Relaxed structures: amorphous SiO2/HfO2 with an oxide layer of 75% Cs and 25% Na

Each slab has the added oxide between SiO2 below and HfO2 above. Learned potentials melted, quenched and relaxed it. DFT then relaxed only its middle, for up to 12 steps.

A slab (Cs6Hf24Na2O100Si24), relaxed in r2SCAN:
156
Lattice="10.5 0 0 0 10.5 0 0 0 30" pbc="T T F"
O 1.528 5.65 5.312
O 10.086 7.745 5.412
O 2.357 2.89 5.514
O 7.409 8.107 5.5
O 4.692 8.739 5.453
O 2.846 0.21 5.561
O 0.362 1.265 5.587
O 3.949 4.829 5.937
O 2.122 8.178 5.932
Si 0.961 7.053 5.994
O 8.904 10.155 5.981
Si 1.901 1.433 6.075
Si 2.369 4.428 6.067
Si 8.849 8.543 6.133
O 8.444 2.309 6.213
O 6.804 4.389 6.226
Si 3.306 9.261 6.159
Si 5.981 8.136 6.263
Si 9.491 1.085 6.433
Si 5.364 5.053 6.707
O 5.612 6.641 6.747
Si 8.04 3.655 7.036
O 9.398 4.539 7.288
O 1.598 4.3 7.523
O 0.579 6.617 7.511
O 6.166 9.104 7.571
O 1.927 1.31 7.708
O 8.875 8.168 7.707
O 3.611 9.394 7.759
O 9.86 1.13 8.02
Si 0.256 5.11 8.026
O 5.057 4.369 8.138
O 7.438 3.297 8.513
Si 4.966 9.235 8.65
Na 7.35 0.946 8.792
Si 0.757 1.27 8.825
Si 6.027 3.713 9.293
Si 8.89 8.196 9.3
O 5.152 0.078 9.499
O 4.973 7.907 9.519
O 10.478 5.18 9.606
O 0.852 2.586 9.747
O 8.279 9.64 9.772
O 0.792 0.052 9.873
O 7.901 7.084 9.943
O 10.376 8.018 9.892
O 5.698 2.317 9.989
O 2.554 8.042 10.262
O 6.18 4.877 10.363
Si 5.388 0.921 10.896
Si 1.126 7.938 10.943
Si 4.079 7.942 10.919
Si 10.469 5.365 11.24
Si 1.353 2.836 11.303
O 2.862 3.339 11.367
Si 8.081 9.931 11.39
Si 0.451 0.102 11.484
O 6.835 0.428 11.479
O 4.183 6.388 11.464
Si 7.881 6.931 11.584
Si 5.43 5.404 11.722
O 1.034 6.499 11.67
O 9.38 0.283 11.819
O 4.489 9.17 11.794
O 0.326 3.94 11.892
O 9.071 5.877 11.859
O 0.93 9.158 12.021
O 1.184 1.404 12.072
O 4.483 1.477 12.069
O 8.08 8.478 12.115
O 6.603 6.346 12.351
Si 3.882 2.931 12.642
O 5.05 4.107 12.574
O 3.2 2.75 14.003
Cs 2.59 10.44 14.492
O 0.05 10.185 16.186
Cs 0.158 7.258 16.362
Cs 8.558 1.51 16.757
Cs 2.484 4.154 16.772
Cs 6.06 5.113 17.275
Cs 5.048 10.346 17.26
O 2.346 1.417 17.357
O 2.28 8.638 17.605
Hf 1.183 10.35 17.725
O 7.12 1.047 19.123
O 0.943 3.815 19.146
O 0.592 1.142 19.235
O 4.152 3.695 19.24
O 4.183 6.482 19.181
O 0.536 6.6 19.208
O 0.233 9.147 19.244
O 7.254 3.737 19.274
O 7.591 6.436 19.253
O 4.11 1.192 19.438
O 7.531 8.9 19.382
Hf 2.439 7.689 19.546
O 4.251 8.954 19.476
Hf 2.302 2.304 19.63
Na 9.238 2.449 19.621
Hf 9.279 7.668 19.801
Hf 5.781 2.371 19.882
Hf 5.872 7.641 19.893
Hf 0.585 5.004 20.786
Hf 4.061 5.023 20.84
Hf 7.654 4.957 20.864
O 2.355 6.147 20.944
Hf 0.385 10.391 20.935
Hf 7.515 10.378 20.863
Hf 4.027 10.321 20.973
O 2.239 0.914 21.131
O 9.195 0.884 21.097
O 9.342 6.222 21.112
O 5.83 6.144 21.161
O 2.278 8.884 21.198
O 5.802 0.955 21.338
O 2.371 3.614 21.301
O 9.354 3.788 21.295
O 5.787 3.679 21.408
O 5.849 8.915 21.415
O 9.307 8.883 21.381
O 0.559 4.805 23.021
O 4.058 4.805 23.019
O 7.557 4.808 23.021
O 0.556 10.057 23.022
O 4.057 10.055 23.024
O 7.559 10.058 23.023
O 0.561 2.279 23.218
O 4.059 2.279 23.218
O 7.559 2.28 23.217
O 0.564 7.53 23.219
O 4.06 7.529 23.219
O 7.559 7.531 23.218
Hf 2.31 3.393 23.506
Hf 5.81 3.394 23.505
Hf 9.31 3.394 23.504
Hf 2.312 8.644 23.509
Hf 5.81 8.644 23.508
Hf 9.311 8.644 23.506
Hf 0.56 0.807 24.607
Hf 4.06 0.808 24.608
Hf 7.56 0.808 24.606
Hf 0.561 6.057 24.606
Hf 4.059 6.056 24.606
Hf 7.559 6.058 24.605
O 2.31 1.957 25.035
O 5.81 1.956 25.032
O 9.31 1.953 25.029
O 2.312 4.765 24.975
O 5.808 4.764 24.976
O 9.309 4.762 24.976
O 2.31 7.206 25.037
O 5.809 7.205 25.034
O 9.31 7.202 25.029
O 2.308 10.016 24.978
O 5.809 10.015 24.978
O 9.31 10.012 24.979

A slab (Cs6Hf24Na2O100Si24), relaxed in r2SCAN:
156
Lattice="10.5 0 0 0 10.5 0 0 0 30" pbc="T T F"
O 2.196 9.582 5.229
O 3.457 1.497 5.368
O 4.907 9.695 5.387
O 2.229 6.995 5.513
O 3.56 4.339 5.611
O 10.252 8.343 5.744
Si 3.481 10.419 5.799
Si 1.383 8.343 5.947
O 7.583 8.795 5.999
Si 3.714 2.834 6.298
Si 2.72 5.62 6.277
O 10.402 2.577 6.508
Si 6.082 9.27 6.464
O 9.355 0.16 6.584
O 1.267 4.969 6.598
Si 9.071 9.065 6.655
O 5.261 2.635 6.818
O 6.335 0.138 7.279
Si 0.986 3.529 7.272
O 5.471 8.047 7.327
Si 9.438 1.567 7.364
O 2.467 2.821 7.395
O 3.37 10.364 7.439
O 7.912 2.169 7.517
O 3.667 6.087 7.524
Si 6.341 1.71 7.634
O 1.453 8.596 7.553
O 9.073 8.654 8.243
Si 4.519 7.212 8.336
Si 2.511 9.425 8.457
O 0.241 3.894 8.646
O 10.253 1.353 8.758
O 9.43 6.233 8.984
O 3.45 8.221 9.047
O 5.822 1.81 9.144
O 5.535 6.431 9.341
Si 9.563 4.738 9.545
Si 9.189 7.7 9.529
O 7.85 4.661 9.56
O 1.817 10.007 9.78
O 7.875 0.728 9.983
Si 6.925 5.924 10.115
Si 9.393 1.182 10.169
O 7.733 7.398 10.261
O 10.365 8.235 10.511
Si 6.477 1.407 10.693
Cs 3.144 2.593 10.809
O 9.362 2.657 10.808
Na 5.67 8.532 10.858
O 5.23 0.296 11.046
Si 0.783 9.519 10.98
O 10.25 0.235 11.116
O 10.057 4.92 11.11
O 6.239 2.984 11.168
O 6.396 5.56 11.582
Si 9.512 3.684 12.06
O 7.056 0.962 12.368
Si 6.482 4.062 12.363
O 1.56 9.29 12.364
Si 5.72 0.067 12.664
O 8.111 4.014 12.754
O 5.849 9.037 13.022
O 0.062 3.219 13.15
O 4.688 0.934 13.59
O 5.515 4.04 13.567
O 0.271 0.601 13.711
O 2.326 2.242 13.72
Cs 8.417 7.278 13.9
Si 1.192 9.76 13.969
Si 0.726 2.102 14.182
Cs 4.228 6.605 14.169
Si 3.411 1.289 14.496
O 2.569 10.38 14.72
O 0.521 8.612 14.785
Cs 7.588 2.094 15.265
O 0.394 2.316 15.693
O 3.901 2.09 15.801
O 7.853 5.214 16.157
O 4.654 4.819 16.369
Cs 0.66 5.094 16.499
Si 4.144 3.346 16.852
Na 0.936 0.365 17.097
Hf 6.525 4.951 17.418
O 5.571 2.96 17.602
O 2.833 3.454 17.778
Cs 9.156 7.96 17.799
O 6.691 6.447 18.691
O 0.347 1.478 19.026
O 0.872 6.588 18.987
O 0.926 9.384 18.966
O 7.525 3.991 19.055
O 7.049 9.221 19.102
O 7.575 1.422 19.163
O 3.888 6.656 19.171
O 3.938 9.249 19.224
O 0.329 3.951 19.329
O 3.967 1.729 19.388
Hf 2.03 2.641 19.494
Hf 5.864 2.457 19.608
Hf 2.225 7.938 19.582
Hf 5.571 7.987 19.589
Hf 9.209 2.624 19.671
O 9.077 6.415 20.535
Hf 0.369 5.524 20.612
Hf 0.407 10.435 20.638
Hf 3.908 0.132 20.742
Hf 7.439 5.396 20.675
Hf 7.536 10.376 20.674
O 2.087 1.178 20.922
O 5.547 3.961 20.938
Hf 3.901 5.5 20.852
O 5.782 1.079 21.017
O 9.252 1.212 21.026
O 2.425 3.975 20.961
O 5.72 6.523 21.075
O 9.22 9.227 21.129
O 9.022 3.926 21.209
O 2.176 6.553 21.158
O 5.637 9.148 21.236
O 2.178 9.185 21.213
O 0.427 5.084 22.843
O 3.926 5.082 22.844
O 7.428 5.084 22.843
O 0.427 10.332 22.825
O 3.923 10.331 22.824
O 7.425 10.331 22.826
O 0.428 2.561 23.034
O 3.931 2.558 23.033
O 7.43 2.56 23.035
O 0.427 7.805 23.026
O 3.928 7.806 23.027
O 7.427 7.805 23.026
Hf 2.18 3.675 23.329
Hf 5.679 3.674 23.33
Hf 9.178 3.676 23.329
Hf 2.178 8.923 23.309
Hf 5.678 8.922 23.309
Hf 9.178 8.921 23.309
Hf 0.429 1.086 24.412
Hf 3.929 1.084 24.412
Hf 7.43 1.086 24.413
Hf 0.427 6.342 24.422
Hf 3.927 6.343 24.423
Hf 7.427 6.342 24.424
O 2.179 2.236 24.849
O 2.176 5.05 24.798
O 9.176 5.05 24.798
O 5.678 5.051 24.797
O 2.177 7.492 24.842
O 5.677 7.492 24.844
O 9.177 7.491 24.844
O 2.179 10.297 24.777
O 5.676 10.297 24.776
O 9.181 10.295 24.777
O 5.681 2.235 24.851
O 9.179 2.234 24.851

A slab (Cs6Hf24Na2O100Si24), relaxed in r2SCAN:
156
Lattice="10.5 0 0 0 10.5 0 0 0 30" pbc="T T F"
O 2.8 1.732 5.255
O 3.78 4.45 5.348
O 2.109 9.531 5.487
O 5.702 6.305 5.603
O 2.849 6.98 5.68
Si 3.501 2.99 6.037
Si 4.111 5.93 5.999
O 8.087 7.658 6.073
Si 2.239 0.499 6.186
Si 1.842 8.138 6.329
O 0.204 7.961 6.386
O 4.866 2.257 6.527
O 8.111 5.045 6.476
Si 7.133 6.383 6.475
O 0.777 1.049 6.612
O 9.102 10.183 6.591
Si 9.228 8.556 6.843
O 8.94 2.442 6.9
Si 9.775 1.052 7.2
O 2.535 3.349 7.302
O 3.264 0.193 7.467
Si 8.142 3.76 7.501
O 4.159 5.885 7.623
O 6.579 3.515 7.779
O 2.259 8.384 7.898
Si 5.511 2.351 8.002
O 6.653 6.576 8.017
O 4.837 8.443 8.031
O 8.918 8.432 8.433
Si 3.508 9.333 8.361
Si 5.133 6.892 8.466
O 6.283 1.079 8.647
O 9.939 0.973 8.82
Si 2.794 3.078 8.871
O 8.663 4.085 9.012
O 4.367 2.756 9.07
O 1.802 1.947 9.366
O 2.382 4.43 9.579
O 3.314 9.579 9.931
O 4.817 6.722 10.008
Si 8.635 8.748 9.98
Si 0.472 1.395 10.086
Si 6.941 0.934 10.175
O 8.076 10.259 10.189
Si 7.725 3.989 10.347
O 6.17 4.516 10.437
O 7.561 2.383 10.625
O 1.539 6.473 10.63
O 7.528 7.791 10.715
O 10.049 8.414 10.704
O 1.167 0.211 10.98
Si 2.238 5.067 11.021
Si 5.155 5.58 11.1
O 10.318 2.444 11.157
O 5.839 0.521 11.263
O 8.49 5.081 11.268
Si 2.493 9.82 11.32
Si 0.668 7.541 11.468
O 3.741 5.069 11.669
O 1.43 4.234 12.111
O 1.799 8.53 12.054
Si 6.922 7.559 12.2
O 5.815 6.378 12.325
O 3.662 10.198 12.367
Si 0.289 3.165 12.618
Si 9.134 5.664 12.63
O 10.446 6.637 12.598
Si 5.294 10.329 12.652
O 6.165 8.868 12.751
O 8.069 6.841 13.176
O 9.634 4.256 13.273
O 0.722 2.196 13.745
O 5.493 0.551 14.014
Cs 8 1.754 14.489
O 6.505 4.136 14.822
Cs 2.814 6.384 14.825
Na 6.436 6.39 14.83
Cs 3.698 2.611 14.895
Cs 9.783 8.633 16.001
Cs 0.069 4.07 16.265
Cs 4.666 9.299 16.616
Hf 6.649 4.467 16.723
O 4.925 5.716 16.718
O 7.884 6.004 16.806
O 1.188 6.819 16.856
O 7.264 2.605 17.373
O 2.44 2.597 18.417
O 6.563 0.033 18.487
O 9.775 0.018 18.528
O 2.45 10.405 18.484
O 9.899 2.537 18.565
O 2.732 5.255 18.644
O 9.641 7.753 18.552
O 6.373 5.01 18.747
O 9.826 5.258 18.707
Hf 4.559 6.22 18.686
Na 4.382 1.187 18.771
Hf 8.14 1.342 18.77
Hf 0.993 6.533 18.765
O 6.146 7.647 18.853
O 3.421 7.826 18.923
Hf 1.024 1.328 19.033
Hf 8.049 6.521 18.963
O 4.579 2.805 20.145
Hf 2.736 3.817 20.079
Hf 9.779 9.13 20.097
Hf 2.71 9.268 20.087
Hf 6.448 9.299 20.091
O 7.915 2.717 20.209
Hf 9.831 3.898 20.185
O 1.05 8.032 20.163
Hf 6.22 3.823 20.327
O 8.066 8.023 20.422
O 4.579 10.098 20.546
O 0.996 0.021 20.643
O 8.092 0.065 20.582
O 1.036 2.684 20.55
O 1.036 5.211 20.606
O 8.095 5.268 20.639
O 4.586 5.356 20.6
O 2.805 4.096 22.283
O 6.305 4.094 22.285
O 9.804 4.096 22.287
O 2.805 9.344 22.284
O 6.304 9.345 22.284
O 9.803 9.346 22.283
O 2.805 1.371 22.479
O 6.305 1.372 22.481
O 9.804 1.373 22.48
O 2.805 6.622 22.481
O 6.306 6.621 22.481
O 9.806 6.624 22.477
Hf 1.054 0.26 22.766
Hf 4.555 0.259 22.768
Hf 8.053 0.261 22.768
Hf 1.054 5.51 22.769
Hf 4.555 5.51 22.769
Hf 8.055 5.509 22.768
Hf 2.805 2.845 23.867
Hf 6.305 2.847 23.869
Hf 9.805 2.845 23.869
Hf 2.805 8.095 23.868
Hf 6.306 8.094 23.868
Hf 9.805 8.095 23.866
O 1.058 4.14 24.241
O 4.551 4.14 24.241
O 8.052 4.141 24.243
O 1.053 9.39 24.239
O 4.554 9.389 24.241
O 8.053 9.39 24.241
O 1.054 1.699 24.291
O 4.555 1.699 24.293
O 8.055 1.701 24.293
O 1.054 6.949 24.293
O 4.556 6.949 24.293
O 8.057 6.949 24.293

A slab (Cs6Hf24Na2O100Si24), relaxed in r2SCAN:
156
Lattice="10.5 0 0 0 10.5 0 0 0 30" pbc="T T F"
O 2.996 5.014 5.112
O 5.366 3.873 5.513
O 5.246 6.572 5.453
Si 4.455 5.193 5.815
O 7.318 8.254 6.048
O 0.257 4.085 6.077
Si 1.819 4.564 6.18
O 7.016 1.911 6.252
O 10.146 8.079 6.402
Si 5.887 7.631 6.538
O 3.101 0.407 6.633
O 2.465 3.141 6.701
Si 5.922 2.995 6.773
O 1.563 6.036 6.843
O 4.772 8.794 6.791
Si 8.675 8.676 6.885
O 8.685 10.321 6.934
O 2.119 8.527 7.219
Si 8.118 1.306 7.286
Si 0.922 7.451 7.282
Si 3.167 1.871 7.381
O 9.255 2.443 7.397
Si 3.418 9.474 7.366
O 4.739 2.2 7.529
Si 10.026 3.853 7.53
O 4.248 5.209 7.473
O 6.521 4.073 7.864
O 9.201 5.213 7.93
O 6.17 6.789 7.911
O 8.483 7.932 8.311
Si 5.619 5.339 8.383
O 7.323 1.287 8.7
O 0.644 3.569 8.684
O 2.486 1.594 8.837
Si 9.276 6.598 8.829
O 0.328 7.123 8.776
O 3.622 9.763 8.969
Si 2.534 0.226 9.727
O 1.046 10.061 9.714
O 5.819 5.492 10.024
Si 7.502 0.574 10.149
O 8.443 6.11 10.092
O 8.964 10.375 10.08
Si 0.7 3.303 10.273
O 6.247 10.117 10.603
Si 10.413 0.231 10.69
O 0.182 1.825 10.651
O 2.174 3.666 10.821
O 10.189 4.322 11.03
Si 7.118 5.961 10.978
O 2.861 0.404 11.281
O 7.352 1.492 11.519
Na 5.547 3.423 11.743
O 7.207 7.336 11.874
Cs 3.079 7.569 11.973
Si 6.198 0.366 12.131
O 7.227 4.772 12.078
O 0.022 10.17 12.17
O 4.908 1.387 12.33
Si 2.586 3.943 12.398
Si 10.273 4.963 12.514
O 9.758 6.509 12.452
O 3.924 4.707 12.6
Si 3.358 1.038 12.708
O 2.584 2.424 13.042
O 1.294 4.774 13.045
Si 8.409 7.288 13.019
O 6.403 9.967 13.384
O 9.289 4.214 13.564
O 8.963 8.665 13.62
Si 10.434 9.462 13.637
Si 7.695 4.652 13.694
O 3.213 0.02 13.906
O 1.188 8.543 13.976
O 7.785 6.269 14.153
O 6.866 3.699 14.584
O 10.476 0.086 14.819
Cs 7.597 0.719 15.529
Hf 1.945 10.24 15.483
Cs 5.383 7.91 15.775
Cs 4.301 3.452 15.86
Cs 10.441 2.986 16.081
Cs 10.025 7.097 16.222
O 2.25 1.379 16.313
O 2.537 8.834 16.779
O 7.84 8.887 17.072
Na 2.257 1.835 18.608
O 6.237 0.115 18.733
O 3.545 3.822 18.665
O 0.879 3.959 18.651
O 3.546 6.871 18.678
O 1.181 10.28 18.73
O 6.222 3.553 18.759
O 8.738 6.773 18.764
O 6.253 6.905 18.813
O 0.976 6.966 18.754
Hf 2.234 8.577 18.753
Hf 7.556 8.565 18.889
O 8.7 3.418 19.015
Hf 7.348 1.802 19.113
Hf 2.35 5.297 19.222
O 8.97 0.763 19.261
Hf 7.578 5.189 19.34
O 3.812 8.996 19.985
O 3.951 1.668 20.23
Hf 4.764 3.543 20.238
O 9.118 8.806 20.211
Hf 10.321 3.617 20.267
Hf 10.143 7.027 20.324
Hf 4.88 7.055 20.281
Hf 10.472 10.437 20.272
Hf 5.026 0.033 20.381
O 3.74 5.318 20.718
O 9.023 5.262 20.725
O 0.731 1.823 20.754
O 6.487 1.776 20.841
O 1.049 5.28 20.834
O 6.247 5.259 20.817
O 1.103 8.646 20.788
O 6.249 8.733 20.776
O 5.103 0.027 22.469
O 10.354 0.027 22.459
O 5.104 3.506 22.468
O 10.355 3.505 22.46
O 5.117 7.016 22.464
O 10.368 7.016 22.455
O 2.384 0.018 22.665
O 7.632 0.018 22.664
O 2.385 3.511 22.666
O 7.633 3.511 22.664
O 2.395 7.014 22.655
O 7.643 7.015 22.652
Hf 1.268 1.763 22.948
Hf 1.28 5.262 22.942
Hf 6.528 5.264 22.946
Hf 1.28 8.764 22.94
Hf 6.528 8.765 22.948
Hf 6.516 1.765 22.955
Hf 9.111 0.016 24.047
Hf 9.111 3.511 24.048
Hf 3.866 7.013 24.049
Hf 9.117 7.014 24.04
Hf 3.858 0.015 24.056
Hf 3.859 3.511 24.055
O 5.154 1.766 24.437
O 10.405 1.765 24.428
O 5.162 5.263 24.419
O 10.412 5.263 24.41
O 5.162 8.767 24.42
O 10.413 8.767 24.409
O 2.71 1.763 24.478
O 7.963 1.765 24.477
O 2.721 5.267 24.473
O 7.972 5.269 24.468
O 2.72 8.761 24.471
O 7.974 8.762 24.47

A slab (Cs6Hf24Na2O100Si24), relaxed in r2SCAN:
156
Lattice="10.5 0 0 0 10.5 0 0 0 30" pbc="T T F"
O 10.183 8.895 5.23
O 0.717 1.18 5.454
O 9.416 6.224 5.502
O 10.373 3.712 5.579
O 4.187 0.811 5.948
O 7.665 4.291 5.851
Si 0.645 10.102 5.926
O 5.076 3.48 5.993
Si 9.2 7.764 5.996
O 7.568 8.087 6.05
O 2.51 2.918 6.13
O 2.205 9.547 6.081
Si 9.216 4.729 6.155
Si 0.905 2.618 6.256
O 4.89 8.663 6.403
Si 3.995 2.358 6.522
Si 6.223 4.49 6.599
O 5.842 6.102 6.561
Si 3.746 9.859 6.622
Si 6.169 7.696 6.859
O 10.27 10.38 7.259
O 9.73 7.758 7.531
O 9.373 4.705 7.785
O 0.59 2.769 7.876
O 4.166 2.169 8.142
O 6.368 3.982 8.127
O 3.679 10.112 8.242
Si 9.988 9.17 8.273
O 6.127 0.39 8.424
O 6.428 7.874 8.482
Si 10.389 3.931 8.798
Si 4.596 0.791 8.905
O 0.977 9.071 8.893
O 8.571 9.499 8.95
O 8.245 1.591 9.191
Si 7.487 0.165 9.259
O 1.074 4.894 9.344
Si 6.134 4.354 9.702
O 5.813 5.919 9.97
Si 6.072 7.52 10.027
O 9.866 3.285 10.188
O 2.203 7.018 10.227
Si 1.471 8.47 10.331
O 4.902 3.6 10.413
O 4.376 0.676 10.463
Si 8.473 2.544 10.464
O 7.413 3.767 10.542
Si 1.657 5.556 10.702
O 4.886 8.47 10.662
O 6.921 10.447 10.758
O 7.352 7.746 10.98
O 2.496 9.478 11.04
Si 4.058 9.77 11.239
O 0.164 8.332 11.282
O 2.806 4.674 11.443
O 8.523 1.597 11.819
O 0.467 5.799 11.791
Si 4.222 3.948 11.85
Si 7.391 0.436 12.214
Si 0.07 7.251 12.53
O 3.977 2.526 12.592
Si 7.609 7.896 12.573
O 5.112 4.91 12.815
O 4.283 10.261 12.77
O 8.981 7.131 12.913
O 7.768 9.521 12.956
O 6.313 1.276 13.07
Si 4.675 1.27 13.388
O 6.457 7.144 13.402
Cs 9.127 3.881 13.634
O 0.906 7.516 13.811
Si 5.749 5.8 14.096
Cs 2.043 4.9 14.461
O 4.331 1.342 14.918
O 6.827 4.945 14.949
O 4.561 6.339 15.007
Cs 2.397 9.487 15.185
O 1.649 2.056 15.681
Cs 6.99 0.22 16.05
O 8.673 2.849 16.302
Cs 9.58 7.177 16.377
Hf 3.534 2.264 16.74
O 3.493 4.287 16.84
Hf 7.09 4.004 16.877
Hf 0.171 2.191 17.011
O 5.681 2.765 17.01
Hf 4.247 6.43 17.041
O 2.195 6.536 16.956
O 10.116 0.226 17.188
O 4.514 8.388 17.293
O 0.095 4.211 17.447
O 6.201 5.881 17.73
O 4.053 0.691 17.93
O 2.05 2.577 18.131
Hf 1.945 4.795 18.224
Na 1.713 8.389 18.181
O 7.791 4.324 18.811
O 7.466 10.057 18.804
O 0.034 6.164 18.877
Hf 4.686 9.6 18.896
O 3.629 5.809 18.981
Hf 9.407 0.074 19.078
O 9.901 2.073 19.144
Hf 9.807 4.212 19.452
O 0.101 9.021 19.566
Hf 6.948 6.089 19.724
O 5.71 7.874 19.812
O 3.173 8.806 19.79
O 1.192 4.149 20.023
O 8.266 7.633 20.02
Cs 5.393 2.702 20.197
Na 1.558 2.067 20.342
Hf 3.735 7.007 20.537
Hf 10.374 7.231 20.489
Hf 7.155 9.236 20.666
O 5.456 10.329 20.805
O 8.956 5.42 20.916
O 1.814 6.606 20.895
O 5.431 5.6 20.954
O 8.757 10.433 21.035
O 0.114 1.636 22.619
O 3.608 1.634 22.618
O 7.107 1.631 22.618
O 0.118 6.886 22.617
O 3.606 6.884 22.616
O 7.111 6.88 22.614
O 0.108 4.357 22.811
O 3.604 4.356 22.814
O 7.107 4.354 22.811
O 0.11 9.607 22.816
O 3.609 9.607 22.817
O 7.108 9.604 22.811
Hf 1.859 0.222 23.104
Hf 5.357 0.22 23.103
Hf 8.857 0.218 23.103
Hf 1.857 5.473 23.1
Hf 5.355 5.468 23.096
Hf 8.856 5.469 23.099
Hf 0.107 2.885 24.203
Hf 3.604 2.883 24.203
Hf 7.105 2.882 24.203
Hf 0.111 8.134 24.205
Hf 3.608 8.132 24.203
Hf 7.108 8.13 24.201
O 1.858 1.592 24.576
O 5.356 1.587 24.576
O 8.854 1.587 24.574
O 1.854 4.034 24.63
O 5.356 4.028 24.624
O 8.856 4.029 24.625
O 1.858 6.84 24.577
O 5.359 6.835 24.57
O 8.859 6.837 24.57
O 1.86 9.282 24.633
O 5.36 9.277 24.628
O 8.856 9.279 24.629

A slab (Cs6Hf24Na2O100Si24), relaxed in r2SCAN:
156
Lattice="10.5 0 0 0 10.5 0 0 0 30" pbc="T T F"
O 1.71 0.561 5.223
O 2.025 3.406 5.35
O 2.77 6.049 5.612
O 9.518 6.581 5.602
O 8.828 3.955 5.661
O 4.935 7.755 5.725
O 2.35 8.626 5.73
O 10.242 9.147 5.696
Si 1.447 2 5.943
O 10.325 1.927 6.066
Si 1.227 9.735 6.066
O 7.623 1.511 6.171
Si 3.375 7.465 6.181
Si 2.111 4.739 6.326
O 7.717 8.217 6.277
Si 8.882 2.516 6.438
Si 9.522 5.212 6.445
Si 9.323 7.994 6.384
Si 6.15 8.318 6.697
O 0.576 4.932 6.824
O 5.924 9.937 6.789
Si 6.875 0.625 7.337
O 2.175 1.933 7.401
O 3.033 4.495 7.622
O 1.116 10.161 7.655
O 8.635 5.38 7.812
O 3.365 7.484 7.806
O 9.944 7.774 7.891
O 8.842 2.826 8.036
O 5.944 7.46 8.077
O 8.086 10.448 8.182
O 5.98 1.523 8.329
Si 1.67 0.915 8.553
Si 8.258 4.146 8.788
Si 4.543 7.228 8.895
O 6.67 3.954 9.011
Si 3.389 4.402 9.182
O 2.842 0.27 9.442
Si 5.829 2.648 9.478
O 4.302 3.113 9.522
O 4.263 5.745 9.527
Si 10.174 7.987 9.486
O 0.771 1.817 9.581
Si 8.292 10.279 9.761
O 9.65 9.46 9.935
O 1.203 7.813 9.988
O 2.099 4.097 10.125
O 4.653 8.248 10.14
O 8.939 4.263 10.227
O 6.872 9.665 10.287
O 9.236 7.03 10.429
O 8.554 1.175 10.53
Si 1.387 2.771 10.774
O 6.255 2.196 10.99
Si 5.482 9.299 11.045
Si 2.912 0.273 11.061
O 4.496 0.058 11.363
O 2.417 1.762 11.574
Si 1.726 7.961 11.584
O 2.033 9.611 11.743
Si 7.606 1.643 11.755
O 0.281 3.356 11.806
Si 9.309 4.057 11.776
O 2.903 7.071 12.068
Si 9.383 7.108 12.064
O 0.343 7.663 12.449
O 8.282 2.965 12.46
O 9.194 5.51 12.516
Cs 5.203 5.675 12.546
O 5.88 8.725 12.501
O 8.322 8.131 12.733
O 7.426 0.38 12.756
Si 7.241 9.254 13.321
Cs 4.054 0.186 14.588
O 7.083 9.298 14.859
Cs 8.885 1.982 15.573
O 1.226 1.858 16.669
O 6.981 3.649 16.705
Cs 2.405 6.534 16.829
Cs 7.146 7.176 17.269
O 3.854 0.466 17.37
Hf 2.664 2.024 17.832
Cs 10.459 9.817 18.02
O 2.815 3.99 18.194
Hf 7.118 3.613 18.59
Na 0.452 4.468 18.78
O 8.531 5.051 18.789
O 2.488 8.439 18.882
Hf 3.864 9.902 19.125
O 7.963 1.877 19.158
O 5.244 3.57 19.335
O 5.665 9.011 19.349
O 2.147 0.922 19.416
O 5.254 6.393 19.516
Hf 3.8 5.058 19.76
O 1.933 5.946 19.759
O 8.79 7.509 19.846
O 5.112 0.999 19.889
Hf 6.901 0.058 20.154
O 8.911 10.456 20.393
Hf 8.72 5.529 20.726
O 10.008 3.902 20.753
Hf 1.966 7.637 20.859
O 7.428 3.85 20.953
Hf 8.868 2.291 21.106
Hf 5.573 7.632 21.103
O 0.637 9.223 21.077
O 3.296 9.376 21.074
Hf 5.153 2.602 21.212
Hf 1.87 0.384 21.337
O 3.761 4.025 21.378
Hf 9.138 8.639 21.363
O 7.03 9.11 21.51
O 3.697 6.784 21.633
O 6.985 1.408 21.715
Na 1.509 4.095 21.702
O 7.103 6.488 21.723
O 10.458 6.7 21.694
O 0.175 1.416 21.753
O 3.537 1.44 21.82
O 1.847 2.679 23.376
O 5.348 2.686 23.381
O 8.841 2.683 23.37
O 1.856 7.928 23.371
O 5.363 7.934 23.375
O 8.846 7.929 23.366
O 1.854 0.152 23.563
O 5.353 0.156 23.57
O 8.849 0.155 23.56
O 1.853 5.4 23.572
O 5.351 5.407 23.578
O 8.851 5.401 23.567
Hf 0.1 1.268 23.849
Hf 3.603 1.271 23.861
Hf 7.1 1.275 23.855
Hf 0.102 6.514 23.853
Hf 3.603 6.519 23.86
Hf 7.105 6.522 23.857
Hf 8.852 9.183 24.95
Hf 1.848 3.929 24.963
Hf 5.349 3.936 24.968
Hf 8.848 3.93 24.959
Hf 1.854 9.181 24.954
Hf 5.357 9.184 24.96
O 0.093 2.634 25.324
O 3.595 2.637 25.337
O 7.101 2.641 25.333
O 0.102 7.886 25.319
O 3.607 7.887 25.33
O 7.112 7.89 25.332
O 0.099 5.077 25.387
O 3.596 5.08 25.392
O 7.102 5.085 25.388
O 0.103 10.328 25.374
O 3.602 10.328 25.384
O 7.105 10.334 25.381
